Relaxed crystal structures

Pd5Cu5B2 (F-43m), relaxed in r2SCAN:
{"group": "F-43m", "cell": {"a": 10.523}, "sites": [["Pd", "16e", 0.155, 0.155, 0.155], ["Pd", "24f", 0.3058, 0, 0], ["Cu", "16e", 0.9167, 0.9167, 0.9167], ["Cu", "24g", 0.5772, 0.25, 0.25], ["B", "16e", 0.3618, 0.3618, 0.3618]]}

Cu5Zn2Al5 (R-3m), relaxed in r2SCAN:
{"group": "R-3m", "cell": {"a": 4.098, "c": 34.907}, "sites": [["Al", "3a", 0, 0, 0], ["Zn", "6c", 0, 0, 0.1406], ["Al", "6c", 0, 0, 0.283], ["Al", "6c", 0, 0, 0.4274], ["Cu", "6c", 0, 0, 0.2139], ["Cu", "6c", 0, 0, 0.3559], ["Cu", "3b", 0, 0, 0.5]]}

Cu5Be5Zn2 (P4mm), relaxed in r2SCAN:
{"group": "P4mm", "cell": {"a": 2.693, "c": 16.967}, "sites": [["Cu", "1a", 0, 0, 0], ["Be", "1b", 0.5, 0.5, 0.0782], ["Cu", "1a", 0, 0, 0.1553], ["Be", "1b", 0.5, 0.5, 0.2335], ["Cu", "1a", 0, 0, 0.3115], ["Be", "1b", 0.5, 0.5, 0.3891], ["Cu", "1a", 0, 0, 0.4672], ["Be", "1b", 0.5, 0.5, 0.5456], ["Cu", "1a", 0, 0, 0.6234], ["Be", "1b", 0.5, 0.5, 0.6977], ["Zn", "1a", 0, 0, 0.7884], ["Zn", "1b", 0.5, 0.5, 0.8998]]}

Pd2Cu5Be5 (P4/mmm), relaxed in r2SCAN:
{"group": "P4/mmm", "cell": {"a": 2.731, "c": 16.774}, "sites": [["Cu", "1a", 0, 0, 0], ["Cu", "2h", 0.5, 0.5, 0.0937], ["Be", "2g", 0, 0, 0.1697], ["Pd", "2h", 0.5, 0.5, 0.2571], ["Be", "2g", 0, 0, 0.3446], ["Cu", "2h", 0.5, 0.5, 0.4219], ["Be", "1b", 0, 0, 0.5]]}

Pd2Cu5Be5 (P-3m1), relaxed in r2SCAN:
{"group": "P-3m1", "cell": {"a": 3.873, "c": 9.73}, "sites": [["Cu", "1a", 0, 0, 0], ["Cu", "2d", "1/3", "2/3", 0.0943], ["Be", "2d", "1/3", "2/3", 0.8397], ["Pd", "2c", 0, 0, 0.2607], ["Be", "2d", "1/3", "2/3", 0.3414], ["Cu", "2d", "1/3", "2/3", 0.5794], ["Be", "1b", 0, 0, 0.5]]}

Pd2Cu5Be5 (P4/nmm), relaxed in r2SCAN:
{"group": "P4/nmm", "origin": 2, "cell": {"a": 3.853, "c": 16.943}, "sites": [["Cu", "2a", 0.75, 0.25, 0], ["Cu", "2c", 0.25, 0.25, 0.0929], ["Cu", "2c", 0.25, 0.25, 0.9063], ["Be", "4f", 0.75, 0.25, 0.1687], ["Pd", "2c", 0.25, 0.25, 0.2533], ["Cu", "2c", 0.25, 0.25, 0.7491], ["Be", "4f", 0.75, 0.25, 0.3346], ["Cu", "2c", 0.25, 0.25, 0.4168], ["Pd", "2c", 0.25, 0.25, 0.5824], ["Be", "2b", 0.75, 0.25, 0.5]]}

Pd2Cu5Be5 (P4/nmm), relaxed in PBEsol:
{"group": "P4/nmm", "origin": 2, "cell": {"a": 3.833, "c": 16.896}, "sites": [["Cu", "2a", 0.75, 0.25, 0], ["Cu", "2c", 0.25, 0.25, 0.0934], ["Cu", "2c", 0.25, 0.25, 0.9058], ["Be", "4f", 0.75, 0.25, 0.1691], ["Pd", "2c", 0.25, 0.25, 0.2535], ["Cu", "2c", 0.25, 0.25, 0.7486], ["Be", "4f", 0.75, 0.25, 0.3348], ["Cu", "2c", 0.25, 0.25, 0.4168], ["Pd", "2c", 0.25, 0.25, 0.5825], ["Be", "2b", 0.75, 0.25, 0.5]]}

Pt2Cu5Be5 (P4/nmm), relaxed in r2SCAN:
{"group": "P4/nmm", "origin": 2, "cell": {"a": 3.877, "c": 16.824}, "sites": [["Cu", "2a", 0.75, 0.25, 0], ["Cu", "2c", 0.25, 0.25, 0.092], ["Cu", "2c", 0.25, 0.25, 0.9078], ["Be", "4f", 0.75, 0.25, 0.1678], ["Pt", "2c", 0.25, 0.25, 0.253], ["Cu", "2c", 0.25, 0.25, 0.7496], ["Be", "4f", 0.75, 0.25, 0.3341], ["Cu", "2c", 0.25, 0.25, 0.4165], ["Pt", "2c", 0.25, 0.25, 0.5821], ["Be", "2b", 0.75, 0.25, 0.5]]}

Li2Cu5Zn5 (P3m1), relaxed in r2SCAN:
{"group": "P3m1", "cell": {"a": 4.133, "c": 10.123}, "sites": [["Li", "1a", 0, 0, 0], ["Cu", "1b", "1/3", "2/3", 0.0868], ["Zn", "1c", "2/3", "1/3", 0.1615], ["Cu", "1a", 0, 0, 0.2516], ["Zn", "1b", "1/3", "2/3", 0.3316], ["Li", "1c", "2/3", "1/3", 0.4181], ["Zn", "1a", 0, 0, 0.5012], ["Cu", "1b", "1/3", "2/3", 0.5844], ["Zn", "1c", "2/3", "1/3", 0.6723], ["Cu", "1a", 0, 0, 0.7474], ["Zn", "1b", "1/3", "2/3", 0.8389], ["Cu", "1c", "2/3", "1/3", 0.9171]]}

Li2Cu5Zn5 (P3m1), relaxed in r2SCAN:
{"group": "P3m1", "cell": {"a": 4.13, "c": 10.235}, "sites": [["Li", "1a", 0, 0, 0], ["Li", "1b", "1/3", "2/3", 0.0789], ["Zn", "1c", "2/3", "1/3", 0.1667], ["Cu", "1a", 0, 0, 0.2567], ["Zn", "1b", "1/3", "2/3", 0.3309], ["Cu", "1c", "2/3", "1/3", 0.4159], ["Zn", "1a", 0, 0, 0.5031], ["Cu", "1b", "1/3", "2/3", 0.579], ["Zn", "1c", "2/3", "1/3", 0.6654], ["Cu", "1a", 0, 0, 0.7518], ["Zn", "1b", "1/3", "2/3", 0.8279], ["Cu", "1c", "2/3", "1/3", 0.9113]]}

Li2Cu5Zn5 (Pmm2), relaxed in r2SCAN:
{"group": "Pmm2", "cell": {"a": 4.14, "b": 4.138, "c": 8.722}, "sites": [["Li", "1a", 0, 0, 0], ["Cu", "1d", 0.5, 0.5, -0.0003], ["Zn", "1b", 0, 0.5, 0.1667], ["Zn", "1c", 0.5, 0, 0.1694], ["Cu", "1a", 0, 0, 0.3401], ["Li", "1d", 0.5, 0.5, 0.3369], ["Zn", "1b", 0, 0.5, 0.5113], ["Zn", "1c", 0.5, 0, 0.5082], ["Cu", "1a", 0, 0, 0.671], ["Cu", "1d", 0.5, 0.5, 0.6778], ["Cu", "1b", 0, 0.5, 0.8355], ["Zn", "1c", 0.5, 0, 0.8362]]}
